Relaxed surfaces of ScNa2Hf2As3S2 (I4/mmm)

Miller indices refer to the conventional cell with roughly a = 3.9 Å, c = 27.6 Å. A slab's termination, or an adsorbate's site, needn't be the most stable one. Unless it was free, the lattice is the bulk crystal's, which may come from another functional.

A (001) slab (3 As, 2 Hf, 2 Na, 2 S and 1 Sc atoms), relaxed in r2SCAN+rVV10:
10
Lattice="3.8435 0 0 0 3.8435 0 0 0 26.4712" pbc="T T F"
Na 0 0 7.564
S 1.922 1.922 7.909
Hf 1.922 1.922 10.282
As 0 0 10.536
Sc 0 0 13.236
As 1.922 1.922 13.236
As 0 0 15.935
Hf 1.922 1.922 16.189
S 1.922 1.922 18.562
Na 0 0 18.907

A (110) slab (12 As, 8 Hf, 8 Na, 8 S and 4 Sc atoms), relaxed in r2SCAN+rVV10:
40
Lattice="5.4356 0 0 -2.7178 13.8996 0 0 0 23.1534" pbc="T T F"
S 2.718 5.101 7.085
S 0 8.799 7.085
As 2.718 0 7.348
Na 0 5.665 7.284
Na 2.718 8.234 7.284
As 0 2.644 7.525
As 2.718 11.255 7.525
Sc 0 0 7.667
Hf 2.718 2.792 7.678
Hf 0 11.108 7.678
Na 2.718 5.73 10.097
Na 0 8.169 10.097
Sc 2.718 0 10.225
Hf 0 2.977 10.178
S 0 5.352 10.161
S 2.718 8.548 10.161
Hf 2.718 10.923 10.178
As 0 0 10.29
As 2.718 2.731 10.257
As 0 11.169 10.257
Sc 0 0 12.928
As 2.718 0 12.863
As 0 2.731 12.896
As 2.718 11.169 12.896
Hf 2.718 2.977 12.976
S 2.718 5.352 12.993
S 0 8.548 12.993
Hf 0 10.923 12.976
Na 0 5.73 13.056
Na 2.718 8.169 13.056
Sc 2.718 0 15.486
Hf 0 2.792 15.476
Hf 2.718 11.108 15.476
As 2.718 2.644 15.629
As 0 11.255 15.629
As 0 0 15.805
Na 2.718 5.665 15.869
Na 0 8.234 15.869
S 0 5.101 16.069
S 2.718 8.799 16.069

A (112) slab (12 As, 8 Hf, 8 Na, 8 S and 4 Sc atoms), relaxed in r2SCAN+rVV10:
40
Lattice="5.4356 0 0 0 14.1628 0 0 0 25.2031" pbc="T T F"
S 2.718 8.566 6.953
Na 0 8.006 7.157
As 0 10.735 8.086
Hf 2.718 10.582 8.171
As 2.718 13.335 8.464
Sc 0 13.253 8.804
S 2.718 4.12 9.241
As 0 1.67 9.283
Hf 2.718 1.747 9.432
Na 2.718 7.02 9.66
Na 0 4.555 9.767
S 0 7.419 9.979
Hf 0 9.737 10.555
As 2.718 9.966 10.678
Sc 2.718 12.638 11.295
As 0 12.628 11.352
As 2.718 1.133 11.943
Hf 0 1.379 11.937
Na 2.718 4.074 12.346
S 0 3.686 12.502
S 2.718 6.826 12.701
Na 0 6.438 12.857
Hf 2.718 9.133 13.267
As 0 9.379 13.261
Sc 0 12.037 13.909
As 2.718 12.047 13.851
As 0 0.546 14.525
Hf 2.718 0.775 14.648
S 2.718 3.093 15.224
Na 2.718 5.957 15.436
Na 0 3.492 15.543
Hf 0 8.765 15.771
As 2.718 8.842 15.92
S 0 6.393 15.962
Sc 2.718 11.422 16.399
As 0 11.34 16.739
Hf 0 14.093 17.032
As 2.718 13.94 17.117
Na 2.718 2.506 18.046
S 0 1.946 18.25

A (114) slab (15 As, 10 Hf, 10 Na, 10 S and 5 Sc atoms), relaxed in r2SCAN+rVV10:
50
Lattice="5.4356 0 0 2.7178 14.9246 0 0 0 29.3024" pbc="T T F"
S 5.436 6.782 7.205
Na 2.718 6.254 7.28
Hf 5.436 8.586 8.73
As 2.718 8.764 8.662
As 5.436 11.222 9.539
Na 5.436 4.967 9.64
Sc 2.718 11.095 9.836
S 2.718 5.232 9.9
As 2.718 13.535 10.768
Hf 5.436 13.576 10.926
Hf 2.718 7.359 10.964
S 2.718 1.015 11.145
As 5.436 7.565 11.105
Na 5.436 1.337 11.706
Na 2.718 3.661 12.246
As 2.718 10.039 12.222
Sc 5.436 10.044 12.209
S 5.436 4.059 12.479
As 5.436 12.535 13.291
Hf 2.718 12.742 13.342
Hf 5.436 6.213 13.43
As 2.718 6.472 13.54
S 5.436 0.029 14.231
Na 2.718 0.425 14.171
Sc 2.718 8.986 14.651
As 5.436 8.986 14.651
Na 5.436 2.621 15.131
S 2.718 3.018 15.072
As 2.718 11.499 15.762
Hf 5.436 11.758 15.872
Hf 2.718 5.23 15.961
As 5.436 5.437 16.011
S 5.436 13.912 16.823
As 2.718 7.932 17.081
Sc 5.436 7.927 17.093
Na 2.718 14.31 17.056
Na 2.718 1.71 17.596
S 5.436 2.032 18.157
As 5.436 10.406 18.197
Hf 2.718 10.612 18.339
Hf 5.436 4.395 18.377
As 2.718 4.436 18.534
S 2.718 12.739 19.402
Sc 2.718 6.877 19.466
Na 5.436 13.005 19.663
As 5.436 6.749 19.763
As 2.718 9.207 20.641
Hf 5.436 9.386 20.572
Na 2.718 11.718 22.022
S 5.436 11.19 22.097

A (321) slab (30 As, 20 Hf, 20 Na, 20 S and 10 Sc atoms), relaxed in r2SCAN+rVV10 with the first 38 atoms held:
100
Lattice="13.858 0 0 2.665 13.9098 0 0 0 25.5425" pbc="T T F"
Hf 4.797 3.072 10.786
As 4.797 0.143 10.899
Hf 7.462 11.124 11.011
S 7.462 8.755 11.102
Na 7.462 5.895 11.212
As 7.462 2.863 11.328
Sc 7.462 0.163 11.431
As 10.127 11.374 11.535
Na 10.127 8.342 11.651
S 10.127 5.481 11.761
Hf 10.127 3.113 11.852
As 10.127 0.184 11.964
Hf 12.792 11.165 12.076
S 12.792 8.796 12.167
Na 12.792 5.936 12.277
As 12.792 2.904 12.393
Sc 12.792 0.204 12.497
As 15.457 11.414 12.6
Na 15.457 8.383 12.716
S 1.599 5.522 12.826
Hf 1.599 3.153 12.917
As 1.599 0.225 13.029
Hf 4.264 11.206 13.142
S 4.264 8.837 13.232
Na 4.264 5.976 13.342
As 4.264 2.945 13.458
Sc 4.264 0.245 13.562
As 6.929 11.455 13.665
Na 6.929 8.423 13.782
S 6.929 5.563 13.891
Hf 6.929 3.194 13.982
As 6.929 0.266 14.094
Hf 9.594 11.247 14.207
S 9.594 8.878 14.298
Na 9.594 6.017 14.407
As 9.594 2.985 14.524
Sc 9.594 0.286 14.627
As 12.259 11.496 14.731
S 2.438 4.508 6.791
S 5.254 9.006 7.369
As 5.399 13.809 7.502
Na 5.095 5.621 7.578
Hf 2.961 2.52 7.8
Hf 5.647 11.205 8.012
As 5.456 2.657 8.159
S 7.972 5.212 8.222
Na 7.908 8.247 8.237
Sc 5.412 0.002 8.365
As 8.134 11.259 8.372
As 8.06 0.045 8.62
S 10.69 8.786 8.641
Hf 8.027 2.912 8.821
Na 10.613 5.789 8.902
Hf 10.711 11.129 9.049
As 10.652 2.751 9.199
Sc 10.636 0.09 9.408
S 13.285 5.271 9.393
Na 13.305 8.269 9.366
As 13.323 11.329 9.408
Na 2.115 5.794 9.544
As 13.299 0.096 9.718
S 2.113 8.852 9.734
Hf 13.208 2.958 9.864
Hf 15.866 11.183 10.083
Sc 2.083 0.093 10.296
As 2.116 2.803 10.251
Na 4.768 8.337 10.312
As 4.787 11.317 10.462
S 4.759 5.451 10.552
Na 12.268 8.5 14.99
As 12.282 0.322 15.138
S 12.291 5.652 15.1
Hf 12.326 3.239 15.224
Hf 15.002 11.341 15.443
Na 14.995 5.994 15.475
S 14.974 8.908 15.548
Sc 1.144 0.322 15.556
As 1.111 2.989 15.587
As 3.78 11.573 15.793
Hf 3.761 3.147 15.981
Na 3.798 8.525 15.969
Hf 6.432 11.445 16.19
As 3.676 0.357 16.414
S 3.645 5.489 16.457
Sc 6.346 0.363 16.621
As 6.373 3.023 16.6
Na 6.32 6.063 16.67
S 6.32 9.144 16.809
As 9.049 11.618 16.818
Hf 9.048 3.222 17.035
Na 8.995 8.606 17.108
Hf 11.722 11.494 17.252
As 8.87 0.408 17.437
S 8.873 5.567 17.447
Sc 11.411 0.468 17.608
Na 11.484 6.069 17.707
As 11.628 3.06 17.756
S 11.608 9.159 17.874
As 14.306 11.818 17.949
Na 14.27 9.039 18.171

A (321) slab (30 As, 20 Hf, 20 Na, 20 S and 10 Sc atoms), relaxed in r2SCAN+rVV10 with the first 38 atoms held:
100
Lattice="13.858 0 0 2.665 13.9098 0 0 0 25.5359" pbc="T T F"
S 4.797 5.441 10.805
Hf 4.797 3.072 10.896
As 4.797 0.143 11.008
Hf 7.462 11.124 11.121
S 7.462 8.755 11.212
Na 7.462 5.895 11.321
As 7.462 2.863 11.438
Sc 7.462 0.163 11.541
As 10.127 11.374 11.645
Na 10.127 8.342 11.761
S 10.127 5.481 11.871
Hf 10.127 3.113 11.961
As 10.127 0.184 12.074
Hf 12.792 11.165 12.186
S 12.792 8.796 12.277
Na 12.792 5.936 12.387
As 12.792 2.904 12.503
Sc 12.792 0.204 12.606
As 15.457 11.414 12.71
Na 15.457 8.383 12.826
S 1.599 5.522 12.936
Hf 1.599 3.153 13.027
As 1.599 0.225 13.139
S 4.264 8.837 13.342
Hf 4.264 11.206 13.251
Na 4.264 5.976 13.452
As 4.264 2.945 13.568
Sc 4.264 0.245 13.672
As 6.929 11.455 13.775
Na 6.929 8.423 13.891
S 6.929 5.563 14.001
Hf 6.929 3.194 14.092
As 6.929 0.266 14.204
Hf 9.594 11.247 14.316
S 9.594 8.878 14.407
Na 9.594 6.017 14.517
As 9.594 2.985 14.633
Sc 9.594 0.286 14.737
S 2.664 4.883 7.102
Na 2.771 7.814 7.197
S 5.176 9.156 7.316
As 2.741 0.035 7.609
Hf 2.99 2.695 7.911
Na 5.318 5.52 7.946
Hf 5.631 11.34 8.096
As 5.471 2.663 8.268
S 8.028 5.22 8.346
Na 7.914 8.29 8.355
Sc 5.41 0.029 8.482
As 8.113 11.28 8.456
As 8.059 0.053 8.719
S 10.684 8.8 8.729
Hf 8.05 2.901 8.948
Na 10.641 5.79 9.047
Hf 10.702 11.145 9.161
As 10.664 2.747 9.296
Sc 10.631 0.089 9.528
S 13.319 5.253 9.467
As 13.323 11.329 9.493
Na 13.261 8.275 9.566
S 2.116 8.848 9.706
As 13.307 0.089 9.813
Hf 13.198 2.939 9.98
Na 2.098 5.768 10.052
Hf 15.849 11.236 10.189
As 2.124 2.813 10.344
Sc 2.088 0.121 10.421
Na 4.751 8.369 10.547
As 4.782 11.332 10.54
As 12.274 11.482 14.795
S 12.291 5.631 15.219
Na 12.274 8.491 15.158
As 12.285 0.312 15.252
Hf 12.325 3.226 15.324
Hf 14.988 11.273 15.524
S 14.968 8.906 15.582
Sc 1.143 0.324 15.673
As 1.116 2.994 15.687
Na 14.989 6.037 15.655
As 3.782 11.574 15.88
Hf 3.767 3.15 16.082
Na 3.737 8.539 16.199
Hf 6.423 11.438 16.298
As 3.679 0.355 16.518
S 3.68 5.489 16.515
Sc 6.354 0.363 16.737
As 6.383 3.022 16.718
Na 6.349 6.076 16.792
S 6.325 9.133 16.888
As 9.038 11.622 16.907
Hf 9.06 3.232 17.142
Na 9 8.606 17.227
Hf 11.727 11.416 17.342
As 8.886 0.392 17.517
S 8.933 5.577 17.525
Sc 11.428 0.406 17.733
As 11.625 3.014 17.857
Na 11.575 6.158 17.877
S 11.601 9.145 17.924
As 14.272 11.721 18.007
